Relaxed surfaces of Ti9O17 (Cmcm)

Miller indices refer to the conventional cell with roughly a = 3.8 Å, b = 10.1 Å, c = 31.5 Å. A slab's termination, or an adsorbate's site, needn't be the most stable one. Unless it was free, the lattice is the bulk crystal's, which may come from another functional.

A (110) slab (102 O and 54 Ti atoms), relaxed in r2SCAN:
156
Lattice="5.3465 0 0 0 31.5405 0 0 0 25.3392" pbc="T T F"
O 4.88 5.109 7.381
O 4.88 10.661 7.381
O 0.66 1.544 7.741
O 0.66 14.227 7.741
O 0.349 7.885 7.77
Ti 0.928 6.032 8.098
Ti 0.928 9.738 8.098
O 1.976 4.244 8.179
O 1.976 11.526 8.179
O 1.885 17.847 8.24
O 1.885 29.464 8.24
Ti 2.105 2.283 8.545
O 2.809 6.586 8.526
O 2.809 9.184 8.526
Ti 2.105 13.488 8.545
O 3.181 0.597 8.575
O 3.181 15.173 8.575
Ti 3.688 4.809 8.783
Ti 3.688 10.961 8.783
O 3.306 21.884 8.859
O 3.306 25.426 8.859
O 3.972 2.953 8.963
O 3.972 12.817 8.963
Ti 3.332 17.072 9.023
O 4.415 18.78 9.034
O 4.415 28.531 9.034
Ti 3.332 30.239 9.023
Ti 4.112 7.885 9.061
Ti 4.915 1.277 9.208
Ti 4.915 14.494 9.208
O 5.187 16.396 9.431
Ti 4.194 23.655 9.376
O 5.187 30.915 9.431
O 5.26 6.102 9.639
O 5.26 9.668 9.639
Ti 4.582 20.613 9.59
Ti 4.582 26.698 9.59
Ti 0.793 18.041 9.709
O 0.292 22.319 9.656
O 0.292 24.992 9.656
Ti 0.793 29.27 9.709
O 1.07 19.988 9.983
O 1.07 27.322 9.983
O 1.232 2.138 10.077
O 1.232 13.632 10.077
Ti 1.966 21.679 10.283
Ti 1.966 25.632 10.283
O 2.458 17.206 10.563
O 2.458 30.104 10.563
O 3.3 5.002 10.773
O 3.3 10.768 10.773
O 2.799 23.655 10.771
O 3.986 7.885 11.135
O 3.619 20.678 11.093
O 3.619 26.632 11.093
O 4.48 1.447 11.236
O 4.48 14.324 11.236
Ti 4.94 5.92 11.568
Ti 4.94 9.85 11.568
O 0.36 17.9 11.736
O 0.36 29.411 11.736
O 0.451 4.219 11.782
O 0.451 11.552 11.782
Ti 0.718 2.242 12.029
Ti 0.718 13.528 12.029
O 1.289 6.593 12.09
O 1.289 9.177 12.09
O 1.683 0.602 12.318
Ti 2.227 4.804 12.288
Ti 2.227 10.967 12.288
O 1.683 15.169 12.318
O 1.645 21.807 12.268
O 1.645 25.504 12.268
O 2.498 2.956 12.509
O 2.498 12.814 12.509
Ti 1.947 17.057 12.528
Ti 1.947 30.253 12.528
Ti 2.634 7.885 12.563
Ti 3.471 1.287 12.813
Ti 3.471 14.483 12.813
O 2.92 18.726 12.832
Ti 2.784 23.655 12.777
O 2.92 28.585 12.832
O 3.735 16.372 13.022
O 3.735 30.939 13.022
O 3.773 6.037 13.072
O 3.773 9.734 13.072
Ti 3.191 20.574 13.053
Ti 3.191 26.737 13.053
Ti 4.7 18.013 13.311
O 4.129 22.363 13.25
O 4.129 24.947 13.25
Ti 4.7 29.298 13.311
O 5.058 2.129 13.605
O 5.058 13.641 13.605
O 4.967 19.989 13.558
O 4.967 27.322 13.558
Ti 0.477 21.691 13.772
Ti 0.477 25.62 13.772
O 0.937 17.216 14.105
O 0.937 30.094 14.105
O 1.799 4.909 14.247
O 1.799 10.862 14.247
O 1.432 23.655 14.205
O 2.619 7.885 14.569
O 2.118 20.773 14.568
O 2.118 26.538 14.568
O 2.96 1.435 14.778
O 2.96 14.335 14.778
Ti 3.452 5.908 15.058
Ti 3.452 9.862 15.058
O 4.186 17.908 15.264
O 4.186 29.402 15.264
O 4.348 4.218 15.357
O 4.348 11.552 15.357
Ti 4.625 2.27 15.632
Ti 4.625 13.5 15.632
O 5.126 6.548 15.685
O 5.126 9.222 15.685
O 0.158 21.873 15.702
O 0.158 25.438 15.702
Ti 0.836 4.843 15.751
Ti 0.836 10.927 15.751
O 0.231 0.626 15.91
O 0.231 15.145 15.91
Ti 1.224 7.885 15.964
Ti 0.503 17.047 16.133
Ti 0.503 30.264 16.133
Ti 2.086 1.301 16.318
O 1.003 3.009 16.306
O 1.003 12.761 16.306
Ti 2.086 14.469 16.318
Ti 1.306 23.655 16.28
O 1.446 18.723 16.377
O 1.446 28.588 16.377
O 2.112 6.115 16.482
O 2.112 9.655 16.482
Ti 1.73 20.58 16.558
Ti 1.73 26.731 16.558
O 2.237 16.368 16.766
Ti 3.312 18.053 16.795
O 2.609 22.356 16.815
O 2.609 24.954 16.815
Ti 3.312 29.258 16.795
O 2.237 30.943 16.766
O 3.533 2.077 17.101
O 3.533 13.693 17.101
O 3.442 20.015 17.161
Ti 4.489 21.802 17.242
Ti 4.489 25.509 17.242
O 3.442 27.296 17.161
O 4.759 17.314 17.6
O 5.069 23.655 17.571
O 4.759 29.996 17.6
O 0.538 20.879 17.959
O 0.538 26.432 17.959

A (001) slab (34 O and 18 Ti atoms), relaxed in r2SCAN:
52
Lattice="3.7554 0 0 1.8777 5.0059 0 0 0 45.0179" pbc="T T F"
O 1.878 4.199 7.37
O 1.878 1.307 7.959
Ti 3.755 0.815 8.208
Ti 1.878 3.091 8.812
O 3.755 2.714 8.896
O 1.878 4.912 9.744
O 1.878 2.65 10.948
Ti 1.878 4.447 11.681
O 3.755 4.901 11.777
Ti 1.878 1.742 12.568
O 3.755 1.273 12.864
O 1.878 3.482 13.378
O 1.878 0.627 14.638
Ti 1.878 4.959 14.593
O 1.878 3.52 15.922
O 3.755 1.203 16.381
Ti 1.878 1.715 16.539
O 3.755 4.94 17.521
Ti 1.878 4.473 17.672
O 1.878 2.629 18.233
O 1.878 4.75 19.545
Ti 1.878 2.924 20.236
O 3.755 2.552 20.327
O 1.878 1.126 21.059
Ti 3.755 0.765 21.221
O 1.878 3.923 21.891
O 3.755 1.083 23.126
Ti 1.878 4.241 23.796
O 3.755 3.88 23.958
O 1.878 2.454 24.691
Ti 3.755 2.082 24.781
O 3.755 0.256 25.473
O 3.755 2.377 26.784
Ti 3.755 0.533 27.346
O 1.878 0.066 27.497
Ti 3.755 3.291 28.478
O 1.878 3.803 28.636
O 3.755 1.486 29.095
Ti 3.755 0.047 30.424
O 3.755 4.379 30.379
O 3.755 1.524 31.639
O 1.878 3.733 32.153
Ti 3.755 3.264 32.449
O 1.878 0.105 33.24
Ti 3.755 0.559 33.337
O 3.755 2.356 34.069
O 3.755 0.095 35.274
O 1.878 2.292 36.121
Ti 3.755 1.915 36.205
Ti 1.878 4.191 36.809
O 3.755 3.699 37.059
O 3.755 0.808 37.647

A (025) slab (102 O and 54 Ti atoms), relaxed in r2SCAN:
156
Lattice="3.7554 0 0 1.8777 40.2651 0 0 0 26.2649" pbc="T T F"
O 1.878 10.054 7.23
O 1.878 4.175 7.618
Ti 1.878 11.849 7.647
O 1.878 25.615 7.564
O 3.755 12.375 7.716
O 3.755 1.888 7.825
O 1.878 38.746 7.904
O 3.755 30.818 7.989
Ti 1.878 2.478 8.229
O 1.878 6.88 8.319
O 1.878 17.039 8.3
O 3.755 27.64 8.426
Ti 1.878 8.727 8.474
Ti 3.755 0.035 8.618
Ti 3.755 21.666 8.632
O 1.878 22.14 8.598
O 3.755 23.806 8.637
Ti 1.878 27.12 8.601
O 1.878 35.884 8.592
Ti 3.755 16.901 8.738
O 3.755 19.836 8.668
O 3.755 8.869 8.826
Ti 1.878 24.307 8.847
O 1.878 32.847 8.909
O 1.878 0.467 8.954
Ti 3.755 32.322 9.03
Ti 1.878 5.268 9.089
O 1.878 29.072 9.17
Ti 3.755 29.479 9.243
O 1.878 12.977 9.28
Ti 1.878 37.418 9.447
O 3.755 15.108 9.49
Ti 3.755 13.196 9.628
O 3.755 5.306 9.682
O 3.755 34.189 9.847
O 3.755 37.948 9.826
O 1.878 3.112 9.898
O 1.878 25.996 10.006
Ti 1.878 34.591 9.975
O 1.878 9.364 10.307
O 3.755 31.184 10.42
O 3.755 11.411 10.543
Ti 3.755 19.295 10.498
O 1.878 39.561 10.454
O 3.755 17.465 10.615
O 3.755 21.563 10.565
Ti 3.755 9.542 10.668
O 1.878 19.735 10.822
O 1.878 23.761 10.806
Ti 3.755 39.711 10.801
Ti 1.878 21.885 10.916
O 1.878 36.278 11.028
O 3.755 28.828 11.221
O 1.878 5.271 11.415
O 3.755 7.628 11.444
Ti 3.755 15.579 11.422
O 3.755 13.661 11.541
Ti 3.755 5.764 11.616
O 1.878 1.167 11.693
Ti 1.878 3.064 11.807
O 1.878 15.75 11.812
O 1.878 33.929 11.898
Ti 1.878 25.248 11.961
O 3.755 25.489 12.335
Ti 3.755 30.554 12.258
O 3.755 3.546 12.384
Ti 3.755 11.924 12.46
O 3.755 19.659 12.512
O 1.878 27.181 12.459
O 1.878 30.865 12.454
O 3.755 9.968 12.551
Ti 3.755 27.613 12.612
O 3.755 39.075 12.588
O 1.878 21.835 12.776
Ti 1.878 35.59 12.845
O 1.878 12.056 12.869
Ti 1.878 19.818 12.952
O 3.755 35.989 13.078
O 3.755 32.283 13.189
Ti 3.755 8.19 13.314
O 3.755 15.952 13.397
Ti 1.878 32.682 13.421
O 3.755 6.172 13.489
Ti 1.878 0.395 13.654
O 1.878 18.039 13.714
O 3.755 29.197 13.678
O 3.755 0.826 13.807
O 1.878 8.348 13.753
Ti 1.878 16.084 13.805
O 1.878 37.407 13.812
O 1.878 2.519 13.931
O 1.878 24.461 13.882
Ti 3.755 37.718 14.008
Ti 3.755 2.76 14.305
O 1.878 34.343 14.368
O 3.755 12.257 14.454
Ti 3.755 24.943 14.459
O 3.755 26.84 14.573
O 1.878 14.347 14.725
Ti 1.878 22.243 14.65
Ti 1.878 12.428 14.843
O 1.878 20.379 14.822
O 3.755 22.736 14.851
O 3.755 39.444 15.045
O 1.878 31.995 15.238
Ti 3.755 6.123 15.35
O 3.755 8.273 15.444
O 3.755 4.246 15.46
Ti 3.755 28.561 15.465
Ti 1.878 18.466 15.598
O 1.878 6.445 15.701
O 1.878 10.542 15.651
O 1.878 16.596 15.722
Ti 1.878 8.712 15.768
O 1.878 28.711 15.812
O 3.755 37.088 15.846
O 3.755 18.643 15.958
O 3.755 2.012 16.26
Ti 1.878 33.682 16.291
O 3.755 24.895 16.368
O 3.755 30.324 16.439
O 3.755 34.084 16.419
Ti 1.878 14.811 16.638
O 1.878 22.702 16.584
O 1.878 12.899 16.775
Ti 1.878 30.854 16.819
O 3.755 15.031 16.985
Ti 3.755 38.793 17.024
O 1.878 39.2 17.096
Ti 3.755 22.739 17.177
Ti 3.755 35.95 17.236
O 3.755 27.54 17.312
Ti 3.755 3.7 17.418
O 1.878 19.138 17.439
O 1.878 35.425 17.357
Ti 1.878 11.107 17.527
O 1.878 4.201 17.629
Ti 1.878 6.341 17.633
O 1.878 8.172 17.598
Ti 1.878 27.972 17.648
Ti 3.755 0.888 17.665
O 3.755 5.867 17.667
O 1.878 32.388 17.674
O 1.878 0.367 17.84
Ti 3.755 19.28 17.792
O 3.755 21.127 17.947
O 3.755 10.968 17.966
Ti 3.755 25.53 18.037
O 3.755 37.454 18.277
O 1.878 26.119 18.441
O 1.878 29.526 18.362
O 1.878 15.632 18.55
Ti 3.755 16.158 18.618
O 3.755 23.832 18.648
O 3.755 2.392 18.702
O 3.755 17.954 19.035
